Relaxed surfaces of Hg2ZnS3 (Cmc21)

Miller indices refer to the conventional cell with roughly a = 12.3 Å, b = 7.1 Å, c = 6.7 Å. A slab's termination, or an adsorbate's site, needn't be the most stable one. Unless it was free, the lattice is the bulk crystal's, which may come from another functional.

A (100) slab (8 Hg, 12 S and 4 Zn atoms), relaxed in RPBE:
24
Lattice="6.789 0 0 0 7.2031 0 0 0 24.4231" pbc="T T F"
S 6.013 1.415 7.03
S 2.619 5.789 7.03
Hg 3.646 0.814 7.505
Hg 0.251 6.389 7.505
Zn 6.725 2.481 9.038
Zn 3.33 4.722 9.038
S 2.368 2.526 9.067
S 5.762 4.677 9.067
S 5.96 1.287 11.001
S 2.566 5.916 11.001
Hg 3.31 1.26 11.185
Hg 6.705 5.943 11.185
Hg 6.705 2.341 13.238
Hg 3.31 4.862 13.238
S 2.566 2.314 13.422
S 5.96 4.889 13.422
Zn 3.33 1.121 15.385
S 5.762 1.076 15.356
S 2.368 6.127 15.356
Zn 6.725 6.082 15.385
Hg 0.251 2.787 16.919
Hg 3.646 4.416 16.919
S 2.619 2.187 17.393
S 6.013 5.016 17.393

A (100) slab with C added as an adsorbate (1 C, 8 Hg, 12 S and 4 Zn atoms), relaxed in RPBE with the first 16 atoms held:
25
Lattice="6.789 0 0 0 7.2031 0 0 0 24.4231" pbc="T T F"
S 6.013 1.415 5.78
S 2.619 5.789 5.78
Hg 3.646 0.814 6.255
Hg 0.251 6.389 6.255
S 2.368 2.526 7.817
Zn 6.725 2.481 7.788
Zn 3.33 4.722 7.788
S 5.762 4.677 7.817
S 5.96 1.287 9.751
S 2.566 5.916 9.751
Hg 3.31 1.26 9.935
Hg 6.705 5.943 9.935
Hg 6.705 2.341 11.988
Hg 3.31 4.862 11.988
S 2.566 2.314 12.172
S 5.96 4.889 12.172
S 2.376 6.558 13.828
Zn 6.657 5.804 14.245
S 6.214 0.988 14.43
C 3.329 6.348 15.177
Zn 4.22 0.862 15.646
Hg 0.886 2.488 15.937
Hg 3.692 4.463 16.081
S 6.534 4.712 16.236
S 3.158 2.282 17.084

A (113) slab (40 Hg, 60 S and 20 Zn atoms), relaxed in r2SCAN+rVV10 with the first 42 atoms held:
120
Lattice="13.9743 0 0 3.4547 19.3344 0 0 0 24.5069" pbc="T T F"
Zn 1.191 1.435 10.517
Zn 8.178 1.435 10.517
S 4.736 7.821 10.68
S 11.723 7.821 10.68
Hg 5.778 10.141 10.876
Hg 12.765 10.141 10.876
S 9.214 16.637 11.239
S 16.201 16.637 11.239
Hg 8.058 18.91 11.202
Hg 15.045 18.91 11.202
S 7.997 6.142 11.539
S 14.984 6.142 11.539
Hg 2.384 8.294 11.546
Hg 9.371 8.294 11.546
S 5.952 14.862 11.883
S 12.939 14.862 11.883
Hg 4.664 17.064 11.872
Hg 11.651 17.064 11.872
S 4.734 4.367 12.183
S 11.721 4.367 12.183
Zn 5.796 6.429 12.213
Zn 12.783 6.429 12.213
S 9.212 13.023 12.3
S 16.199 13.023 12.3
Zn 8.152 15.074 12.583
Zn 15.139 15.074 12.583
S 1.256 2.125 12.746
S 8.243 2.125 12.746
Hg 2.297 4.445 12.943
Hg 9.284 4.445 12.943
S 5.733 10.942 13.305
S 12.721 10.942 13.305
Hg 4.577 13.215 13.268
Hg 11.564 13.215 13.268
S 4.516 0.447 13.605
S 11.503 0.447 13.605
Hg 5.891 2.599 13.612
Hg 12.878 2.599 13.612
S 2.471 9.167 13.949
S 9.458 9.167 13.949
Hg 8.171 11.369 13.938
Hg 15.158 11.369 13.938
S 12.752 8.563 6.868
S 14.968 17.344 7.133
S 7.957 17.377 7.124
S 2.477 6.697 7.539
S 9.517 6.667 7.481
S 4.749 15.62 7.834
S 11.643 15.725 7.814
Hg 11.964 10.471 7.922
S 12.759 5.029 8.07
S 5.77 5.12 8.054
Hg 14.979 8.508 8.141
Hg 8.872 19.185 8.231
Hg 15.893 19.15 8.242
Zn 13.048 17.367 8.333
Zn 11.691 7.012 8.35
Zn 6.077 17.286 8.396
Hg 8.705 8.555 8.51
S 15.224 13.421 8.537
S 8.152 13.511 8.463
Zn 4.355 6.719 8.735
Hg 16.438 15.58 8.748
Hg 9.334 15.653 8.808
S 2.24 2.802 9.013
S 9.194 2.818 9.005
Hg 1.077 5.01 9.01
Hg 8.051 5.03 9.056
S 4.486 11.657 9.35
Hg 5.782 13.78 9.307
Hg 13.061 14.295 9.281
Hg 4.449 3.685 9.578
Hg 11.374 3.744 9.607
S 11.492 12.058 9.578
S 5.943 1.405 9.906
S 12.934 1.402 9.894
Zn 9.213 12.35 10.046
S 15.183 10.063 10.105
S 8.237 10.177 10.149
Zn 2.389 12.174 10.086
S 5.712 18.671 10.208
S 12.698 18.682 10.194
S 11.664 18.229 14.164
Zn 2.295 0.722 14.291
S 5.718 7.481 14.329
S 4.832 17.892 14.318
S 12.635 7.407 14.372
Zn 9.407 0.952 14.492
Hg 16.366 17.9 14.486
Hg 15.088 7.257 14.825
S 14.973 15.858 14.827
S 8.365 15.959 14.783
Hg 8.222 7.259 14.854
Zn 4.573 9.591 14.874
Zn 11.596 9.561 14.856
Hg 5.996 15.65 15.225
Hg 12.091 16.12 15.162
Hg 9.522 18.685 15.44
S 9.192 5.14 15.524
S 2.403 5.267 15.483
Hg 5.297 5.431 15.457
Hg 11.833 5.367 15.485
Zn 9.258 14.137 15.74
Zn 16.185 14.213 15.711
S 4.461 13.918 15.815
S 11.547 13.923 15.814
S 12.828 3.288 16.135
Zn 1.08 3.574 16.08
S 5.768 3.25 16.197
Zn 8.031 3.19 16.252
S 1.701 1.417 16.444
S 8.538 12.133 16.4
S 15.588 12.151 16.387
S 9.415 1.578 16.599
Hg 6.347 11.369 16.819
Hg 13.412 11.362 16.804
S 11.537 10.044 17.029
S 4.549 9.952 17.068
Hg 3.778 0.723 17.269
S 9.184 18.949 17.8

A (313) slab (24 Hg, 36 S and 12 Zn atoms), relaxed in r2SCAN+rVV10 with the first 28 atoms held:
72
Lattice="12.117 0 0 6.0361 12.3821 0 0 0 25.1807" pbc="T T F"
S 8.082 6.285 10.52
S 8.223 11.912 10.597
S 16.152 12.238 10.67
S 11.982 12.046 10.791
Hg 6.111 11.546 11.98
Zn 10.056 11.533 11.977
Hg 14.134 11.465 12.031
S 9.96 3.403 12.055
S 6.201 3.52 12.259
Zn 8.127 4.811 12.31
Hg 12.072 4.808 12.324
Hg 4.049 4.889 12.273
S 2.031 3.328 12.38
S 14.289 8.955 12.457
S 10.101 9.281 12.53
S 5.931 9.089 12.651
Hg 12.177 8.589 13.84
Zn 16.122 8.576 13.837
S 3.909 0.446 13.915
Hg 8.083 8.508 13.891
S 12.267 0.563 14.12
Hg 10.115 1.932 14.133
S 8.097 0.37 14.241
Zn 2.076 1.854 14.171
Hg 6.021 1.851 14.184
S 8.238 5.998 14.318
S 4.05 6.324 14.39
S 11.997 6.132 14.511
S 5.959 5.911 7.227
Hg 7.421 4.258 7.984
S 6.201 9.569 8.107
S 9.934 9.321 8.163
S 14.149 9.12 8.455
S 4.06 2.699 8.621
Zn 4.443 4.903 8.551
S 8.262 2.165 8.657
S 11.999 2.427 8.697
Zn 8.114 10.398 8.937
Hg 12.047 10.275 9.015
Hg 16.177 10.402 8.971
Hg 12.127 4.681 9.225
Hg 6.187 7.598 9.619
Hg 6.091 2.136 10.049
Hg 2.112 2.108 10.06
Zn 10.09 2.129 10.052
S 3.91 6.383 10.244
Hg 9.811 8.013 10.309
Zn 14.243 7.845 10.374
S 12.187 6.672 10.457
Hg 6.05 10.845 15.582
Zn 10.031 5.646 15.762
Hg 6.171 5.834 15.781
Hg 14.178 6.038 15.875
S 15.993 9.761 15.851
S 12.301 10.164 15.87
S 2.305 3.231 16.091
S 8.258 9.893 16.112
Zn 14.321 11.37 16.187
S 9.838 3.367 16.327
Hg 10.269 11.751 16.273
S 5.825 3.225 16.435
Hg 12.131 3.15 16.55
Zn 3.943 2.208 17.313
Hg 11.857 8.27 17.332
Zn 8.103 8.042 17.37
Hg 7.317 1.687 17.511
Hg 4.035 7.887 17.715
S 9.957 6.812 17.784
S 6.257 6.944 18.057
S 13.944 6.95 18.168
S 14.737 12.35 18.159
S 4.053 0.379 18.456

A (113) slab (20 Hg, 30 S and 10 Zn atoms), relaxed in r2SCAN+rVV10 with the first 24 atoms held:
60
Lattice="6.9871 0 0 3.4547 19.3344 0 0 0 24.1446" pbc="T T F"
S 8.215 10.062 10.117
Zn 2.289 12.124 10.147
S 5.706 18.719 10.234
Zn 1.191 1.435 10.517
S 4.736 7.821 10.68
Hg 5.778 10.141 10.876
S 9.214 16.637 11.239
Hg 8.058 18.91 11.202
S 7.997 6.142 11.539
Hg 2.384 8.294 11.546
S 5.952 14.862 11.883
Hg 4.664 17.064 11.872
S 4.734 4.367 12.183
Zn 5.796 6.429 12.213
S 9.212 13.023 12.3
Zn 8.152 15.074 12.583
S 1.256 2.125 12.746
Hg 2.297 4.445 12.943
S 5.733 10.942 13.305
Hg 4.577 13.215 13.268
S 4.516 0.447 13.605
Hg 5.891 2.599 13.612
S 2.471 9.167 13.949
Hg 8.171 11.369 13.938
S 5.738 8.574 6.86
S 7.986 17.356 7.156
S 2.543 6.709 7.624
S 4.718 15.747 7.808
Hg 4.97 10.468 7.933
Hg 7.952 8.453 8.044
S 5.788 5.083 8.089
Hg 8.919 19.175 8.248
Zn 4.67 7.047 8.414
Zn 6.075 17.419 8.379
S 8.26 13.41 8.531
Hg 9.413 15.594 8.765
S 2.215 2.799 9.003
Hg 1.108 5.052 9.032
Hg 6.1 14.29 9.292
Hg 4.37 3.787 9.57
S 4.537 12.067 9.583
S 5.939 1.408 9.913
S 4.721 18.166 14.24
S 5.684 7.433 14.357
Zn 2.401 1.022 14.496
Hg 9.207 17.867 14.511
Hg 8.154 7.232 14.838
Zn 4.589 9.535 14.863
S 8.078 15.711 14.881
Hg 5.175 16.049 15.199
S 2.329 5.202 15.491
Hg 5.066 5.366 15.485
S 4.591 13.868 15.839
Zn 9.296 14.049 15.782
S 5.874 3.229 16.139
Zn 1.143 3.315 16.186
S 8.649 12.018 16.426
S 2.397 1.587 16.605
Hg 6.464 11.255 16.835
S 4.571 9.978 17.051

A (112) slab (32 Hg, 48 S and 16 Zn atoms), relaxed in r2SCAN+rVV10 with the first 36 atoms held:
96
Lattice="13.7947 0 0 0.0263 13.9742 0 0 0 25.7229" pbc="T T F"
S 9.257 2.234 10.734
S 9.271 9.221 10.734
S 2.603 1.005 10.868
S 2.616 7.992 10.868
Hg 9.86 4.584 11.519
Zn 2.926 5.79 11.529
Hg 9.873 11.572 11.519
Zn 2.939 12.778 11.529
S 0.854 4.735 11.556
S 0.867 11.722 11.556
S 7.733 5.963 11.835
S 7.747 12.95 11.835
Zn 8.109 1.176 12.458
Hg 1.184 2.382 12.485
Zn 8.122 8.163 12.458
Hg 1.197 9.369 12.485
S 6.068 2.241 12.737
S 6.081 9.229 12.737
S 12.735 1.23 12.861
S 12.748 8.217 12.861
Hg 13.26 5.779 13.423
Hg 13.273 12.766 13.423
Hg 6.264 4.678 13.476
Hg 6.277 11.665 13.476
S 3.942 5.724 13.63
S 3.956 12.711 13.63
S 11.082 4.495 13.764
S 11.096 11.482 13.764
Hg 4.532 1.088 14.415
Zn 11.393 2.294 14.425
Hg 4.545 8.075 14.415
Zn 11.406 9.281 14.425
S 9.321 1.238 14.452
S 9.334 8.225 14.452
S 2.405 2.467 14.73
S 2.418 9.454 14.73
S 9.923 8.344 7.178
Hg 9.214 6.175 7.551
S 7.817 11.387 7.648
S 7.663 4.365 7.68
S 0.693 5.767 7.708
S 0.767 12.734 7.686
S 6.132 8.161 8.437
Hg 9.863 12.141 8.442
S 6.157 1.17 8.474
Zn 8.247 9.167 8.464
S 12.913 2.562 8.647
Hg 2.721 5.034 8.572
Hg 2.8 12.025 8.56
S 12.928 9.544 8.698
Hg 0.891 0.933 8.989
Zn 7.884 2.56 8.971
Hg 0.896 7.929 9.026
Hg 6.774 12.887 9.431
Zn 13.35 4.678 9.532
Hg 6.665 5.945 9.475
Zn 13.484 11.577 9.512
S 11.298 5.67 9.756
S 11.554 12.856 9.905
S 4.423 4.616 10.111
S 4.482 11.639 10.118
Hg 11.518 8.109 10.255
Hg 4.986 1.964 10.485
Hg 5.072 8.976 10.453
Hg 11.737 1.567 10.577
Zn 2.733 4.716 15.356
Zn 2.837 11.632 15.4
Hg 9.587 12.933 15.386
Hg 9.571 5.857 15.488
S 0.857 12.82 15.581
S 7.44 4.469 15.723
S 0.601 5.523 15.731
S 7.352 11.661 15.788
Hg 0.639 7.929 15.85
S 12.595 2.064 16.449
S 6.161 7.847 16.482
S 12.563 9.412 16.507
Hg 8.597 9.355 16.574
Hg 1.39 1.153 16.689
S 5.52 1.14 16.788
Zn 5.834 5.577 16.754
Hg 12.71 12.119 16.833
Zn 5.735 12.896 16.784
Hg 7.754 1.927 17.15
Hg 11.973 4.273 17.159
Hg 4.931 9.683 17.24
S 3.759 5.216 17.449
S 3.878 11.755 17.513
Zn 10.878 1.04 17.664
S 10.65 6.106 17.828
Zn 11.055 8.339 17.847
S 10.646 12.789 17.781
Hg 3.249 3.085 18.324
S 9.559 2.605 18.478
S 9.396 9.449 18.799
S 2.197 1.128 18.971

A (313) slab (24 Hg, 36 S and 12 Zn atoms), relaxed in r2SCAN+rVV10 with the first 33 atoms held:
72
Lattice="12.117 0 0 6.0361 12.3821 0 0 0 25.8008" pbc="T T F"
S 3.894 2.849 10.815
Hg 8.068 10.911 10.791
S 12.252 2.966 11.019
Hg 10.1 4.335 11.033
S 8.082 2.774 11.14
Hg 6.006 4.254 11.084
Zn 14.178 4.257 11.07
S 8.223 8.401 11.217
S 16.152 8.727 11.29
S 11.982 8.535 11.411
Hg 6.111 8.035 12.6
Zn 10.056 8.022 12.597
Hg 14.134 7.954 12.651
S 15.996 12.274 12.675
S 6.201 0.009 12.879
Zn 8.127 1.3 12.931
Hg 12.072 1.297 12.944
Hg 4.049 1.378 12.893
S 8.067 12.199 13
S 14.289 5.444 13.077
S 10.101 5.77 13.15
S 5.931 5.578 13.271
Hg 8.083 4.997 14.511
Zn 4.005 5.065 14.457
Hg 12.177 5.078 14.46
S 9.945 9.317 14.536
S 6.186 9.434 14.74
Zn 8.112 10.725 14.791
Hg 12.057 10.722 14.804
Hg 16.151 10.803 14.753
S 8.238 2.487 14.938
S 14.133 9.242 14.861
S 4.05 2.813 15.01
S 2.157 1.835 7.359
S 5.893 2.35 7.674
Hg 2.156 4.043 8.056
Hg 7.344 0.813 8.602
Zn 4.142 1.409 8.732
S 9.962 5.63 8.767
S 6.341 5.666 8.842
Hg 0.582 1.151 9.163
S 14.265 11.101 9.312
S 10.006 11.56 9.308
S 14.248 5.978 9.374
S 5.909 11.236 9.437
Zn 8.186 6.729 9.631
Hg 11.806 6.84 9.675
Hg 4.763 7.143 9.699
Hg 12.063 11.125 10.601
Zn 16.105 11.138 10.651
S 11.896 2.611 15.152
Hg 5.965 7.394 16.196
Zn 14.203 7.414 16.166
Hg 6.108 1.865 16.338
Zn 9.959 2.011 16.417
Hg 2.006 2.396 16.37
S 12.119 6.671 16.542
S 3.881 6.157 16.566
S 8.145 6.33 16.733
S 8.484 12.062 16.716
Hg 9.931 8.383 16.877
S 15.979 12.113 17.006
S 12.218 11.875 17.076
Hg 6.181 12.022 17.159
Zn 8.012 4.441 17.942
Hg 11.746 4.694 17.899
Zn 10.323 11.08 17.945
S 9.882 3.242 18.417
Hg 4.004 3.808 18.545
S 6.278 3.217 18.645
S 1.701 3.29 18.717
S 9.813 9.282 19.077

A (023) slab (24 Hg, 36 S and 12 Zn atoms), relaxed in r2SCAN+rVV10 with the first 26 atoms held:
72
Lattice="12.0946 0 0 6.0473 12.3986 0 0 0 25.3075" pbc="T T F"
S 4.163 6.779 10.793
S 7.932 6.779 10.793
Zn 6.047 6.205 12.016
Hg 10.134 6.275 11.984
Hg 14.055 6.275 11.984
S 12.095 10.3 12.197
S 6.047 3.9 12.323
S 7.932 10.634 12.264
S 16.257 10.634 12.264
Hg 10.134 11.926 12.328
Hg 14.055 11.926 12.328
Zn 6.047 11.986 12.279
S 1.885 3.815 12.654
S 10.21 3.815 12.654
Hg 4.087 3.311 13.845
Hg 8.008 3.311 13.845
Zn 12.095 3.241 13.877
S 6.047 7.336 14.058
S 10.21 7.67 14.126
S 13.979 7.67 14.126
Zn 12.095 9.022 14.14
S 12.095 0.936 14.184
Hg 8.008 8.962 14.189
Hg 16.181 8.962 14.189
S 4.163 0.851 14.515
S 7.932 0.851 14.515
S 1.927 0.574 7.183
Hg 9.431 11.311 7.954
S 13.969 4.235 8.185
S 10.283 4.117 8.304
S 6.054 3.759 8.388
S 6.047 9.751 8.501
Zn 6.491 11.942 8.541
S 13.958 9.577 8.688
S 10.228 9.25 8.751
Hg 4.052 5.04 9.008
Hg 8.084 4.985 9.041
Zn 12.127 5.205 9.017
Hg 13.988 11.83 9.239
Hg 2.316 2.191 9.536
Hg 16.22 9.271 10.008
Zn 12.102 9.221 10.086
Hg 7.995 9.256 10.066
S 4.336 0.951 10.249
S 12.185 0.891 10.378
Zn 5.967 2.552 10.37
Hg 10.463 2.704 10.359
S 8.06 1.412 10.483
S 12.109 6.89 10.514
Hg 14.032 5.613 15.584
Zn 6.017 0.342 15.802
Hg 1.975 0.565 15.792
Hg 10.173 0.723 15.782
S 11.955 4.363 15.936
S 7.94 4.753 15.946
S 4.21 4.741 16.044
S 11.878 10.404 16.058
Zn 6.069 6.223 16.161
S 7.84 10.358 16.428
S 16.446 10.425 16.384
Hg 9.897 6.08 16.587
Hg 14.129 10.213 16.573
Zn 6.044 9.159 17.261
Hg 4.032 2.705 17.5
Zn 12.122 2.719 17.466
Hg 8.026 2.764 17.465
Hg 9.507 9.044 17.508
S 6.063 1.344 17.901
S 1.881 1.622 18.091
S 10.2 1.686 18.085
S 6.262 7.22 18.14
S 10.981 7.412 18.263

A (512) slab (24 Hg, 36 S and 12 Zn atoms), relaxed in r2SCAN+rVV10 with the first 31 atoms held:
72
Lattice="9.6069 0 0 -0.5756 15.4643 0 0 0 27.3219" pbc="T T F"
Hg 2.586 2.23 11.351
Zn 5.647 4.813 11.385
S 2.439 15.186 11.525
S 8.72 12.735 11.688
Hg 3.172 7.825 11.994
S 6.763 0.021 12.145
Hg -0.027 5.301 12.063
S 0.306 2.789 12.354
S 4.373 3.425 12.737
S 7.2 5.981 12.678
Zn 7.092 8.304 12.661
Hg 0.558 10.896 12.706
Hg 4.561 11.452 13.229
Zn 7.621 14.035 13.263
S 4.989 8.943 13.403
S 1.664 6.493 13.567
Hg 5.722 1.582 13.873
Hg 1.948 14.523 13.941
S 8.738 9.243 14.024
S 2.28 12.011 14.233
Zn 0.035 2.062 14.54
Hg 3.109 4.654 14.585
S 6.348 12.647 14.616
S -0.433 15.203 14.557
Hg 7.111 5.209 15.108
Zn 0.565 7.792 15.142
S 7.54 2.701 15.282
S 4.214 0.25 15.446
Hg 4.498 8.281 15.82
Hg 7.697 10.804 15.751
S 1.682 3 15.903
S 4.543 10.042 7.705
Hg 3.337 14.102 8.007
S 1.617 12.508 8.147
S 5.684 0.029 8.566
S 2.439 2.839 8.833
Hg 4.615 8.094 8.927
Hg 4.829 2.487 8.978
Zn 3.19 11.023 9.213
Zn 2.225 4.999 9.445
S 0.159 5.813 9.507
S 6.816 3.693 9.666
Hg 0.127 8.195 10.062
S 4.08 6.141 10.213
Hg 0.968 13.564 10.29
S 7.297 8.851 10.375
Hg 6.85 11.223 10.633
S 4.608 12.302 10.747
Zn 4.605 14.65 10.719
S 1.9 9.754 10.762
Hg 7.829 2.049 11.158
S 4.832 5.705 16.097
Zn 1.887 11.068 16.371
S 8.71 6.576 16.482
S 2.124 8.785 16.501
Hg 5.327 13.99 16.507
Hg 9.055 14.254 17.03
Zn 3.04 1.518 17.088
S -0.1 11.803 17.223
S 6.313 9.256 17.26
Hg 6.725 1.624 17.424
Hg 0.877 5.379 17.461
S 3.796 12.064 17.498
Zn 4.207 4.502 17.877
S 6.885 14.889 18.193
Hg 2.473 13.819 18.327
S 1.697 0.238 18.495
S 4.678 2.447 18.502
Zn 4.747 10.172 18.548
S 2.509 5.247 19.223
Hg 3.041 7.542 19.576
S 3.632 9.621 20.358

A (512) slab (36 Hg, 54 S and 18 Zn atoms), relaxed in r2SCAN+rVV10 with the first 29 atoms held:
108
Lattice="9.6069 0 0 -0.5756 15.4643 0 0 0 32.9579" pbc="T T F"
S 2.28 12.011 14.233
Zn 0.035 2.062 14.54
Hg 3.109 4.654 14.585
S 6.348 12.647 14.616
S -0.433 15.203 14.557
Hg 7.111 5.209 15.108
Zn 0.565 7.792 15.142
S 7.54 2.701 15.282
S 4.214 0.25 15.446
Hg 4.498 8.281 15.82
Hg 7.697 10.804 15.751
S 1.682 3 15.903
S 4.831 5.769 16.112
S 2.118 8.96 16.436
Zn 2.01 11.284 16.418
S 8.898 6.404 16.494
Hg 5.083 13.875 16.463
Zn 3.115 1.55 17.021
Hg -0.521 14.431 16.987
S -0.092 11.923 17.161
S 6.189 9.472 17.324
Hg 0.64 4.562 17.63
Hg 7.048 2.038 17.699
S 3.656 12.222 17.781
S 6.805 14.991 17.99
S 4.668 2.718 18.315
Zn 4.56 5.041 18.297
Hg 7.634 7.633 18.342
S 1.841 0.162 18.373
S 4.508 10.033 7.847
Hg 3.294 14.128 8.1
S 1.558 12.559 8.219
S 5.695 0.026 8.58
S 2.45 2.838 8.799
Hg 4.834 2.488 8.959
Hg 4.494 8.058 9.043
Zn 3.067 11.059 9.264
S 0.201 5.861 9.384
Zn 2.269 4.982 9.466
S 6.866 3.666 9.598
Hg 0.495 8.155 10.047
S 7.455 8.708 10.232
S 4.019 6.152 10.372
Hg 6.457 10.852 10.358
Hg 0.845 13.525 10.448
S 4.587 12.323 10.769
Zn 4.722 14.682 10.752
S 1.929 9.845 10.937
Hg 7.742 2.005 11.152
Hg 2.47 2.091 11.291
Zn 5.708 4.774 11.298
S 2.497 15.096 11.513
S 8.492 12.619 11.576
Hg -0.105 5.284 11.876
S 6.781 0.056 12.268
S 0.266 2.781 12.324
Hg 3.176 7.911 12.399
Zn 7.167 8.255 12.48
S 4.301 3.411 12.604
S 7.171 5.932 12.655
Hg 0.406 11.007 12.847
Hg 4.545 11.547 13.26
Zn 7.681 13.993 13.269
S 5.126 9.027 13.355
S 1.559 6.429 13.499
Hg 5.611 1.739 13.996
S 8.711 9.196 13.971
Hg 1.937 14.537 14.039
Zn 5.131 10.798 18.916
S 2.447 5.687 18.971
Hg 2.116 8.227 18.991
S 8.727 3.233 19.151
Hg 2.545 13.768 19.524
S 6.118 6.112 19.646
Hg 9.03 11.262 19.687
S -0.219 8.752 19.752
S 4.03 9.241 20.206
S 6.665 11.966 20.212
Zn 6.648 14.282 20.236
Hg 0.502 1.341 20.261
Zn 7.609 4.66 20.638
Hg 4.76 1.881 20.84
S 4.465 14.869 20.858
S 1.134 12.426 21.139
Hg 1.879 5.213 21.439
S 2.349 2.564 21.557
S 8.108 15.322 21.68
Zn 9.019 7.899 21.907
Hg 3.059 10.683 21.946
Hg 5.276 7.403 22.036
S 6.177 3.482 22.098
S 9.127 5.615 22.105
Hg 6.532 11.216 22.737
Zn -0.042 13.816 22.715
S 7.121 8.731 22.887
S 1.335 8.862 23.035
Hg 3.576 13.909 23.026
S 3.65 5.919 23.079
Hg 7.965 2.509 23.239
Zn 1.741 1.421 23.359
S 4.301 11.701 23.818
Hg 0.05 10.625 23.896
S 1.579 14.837 24.086
S 8.299 12.491 24.176
Zn 2.111 7.066 24.263
S 0.085 2.147 24.827
Hg 0.579 4.42 25.316
S 1.051 6.523 26.108

A (112) slab (16 Hg, 24 S and 8 Zn atoms), relaxed in r2SCAN+rVV10 with the first 18 atoms held:
48
Lattice="6.9871 0 0 -0.0259 13.7947 0 0 0 25.1609" pbc="T T F"
S 2.251 0.845 10.994
Zn 1.191 2.915 10.967
Hg 2.384 9.851 10.957
S 1.01 7.722 11.273
Hg 4.603 1.18 11.923
Zn 5.796 8.106 11.896
S 4.734 6.064 12.175
S 5.733 12.733 12.299
Hg 2.297 6.255 12.914
Hg 1.183 13.249 12.861
S 1.256 3.932 13.068
S 2.471 11.074 13.202
Hg 5.891 4.53 13.853
S 5.732 9.318 13.89
Zn 4.672 11.388 13.863
S 4.516 2.4 14.168
Zn 2.315 2.785 14.791
Hg 1.096 9.653 14.818
S 1.236 0.7 7.08
S 2.451 7.748 7.073
S 5.734 5.995 7.846
Hg 1.713 9.789 7.911
Hg 1.886 2.751 7.969
S 4.364 12.777 8.065
Zn 4.349 7.694 8.331
Hg 6.016 0.778 8.361
Zn 2.34 13.471 8.942
Hg 0.844 6.663 9.001
S 1.064 11.522 9.333
S 2.307 4.455 9.492
Hg 4.972 4.903 10.003
S 4.703 9.157 10.053
Hg 5.352 11.703 10.101
S 6 2.537 10.163
S 1.426 0.642 15.068
S 2.46 7.483 15.1
S 4.805 12.768 15.747
Zn 1.209 5.936 16.08
S 5.963 5.61 16.181
Hg 6.645 1.29 16.522
Hg 2.656 12.063 16.521
Hg 5.082 7.782 16.607
S 1.903 3.88 16.788
Zn 5.751 11.074 16.95
S 0.932 10.625 17.222
Hg 3.99 3.176 17.59
S 4.337 9.618 17.834
S 5.698 1.962 18.556
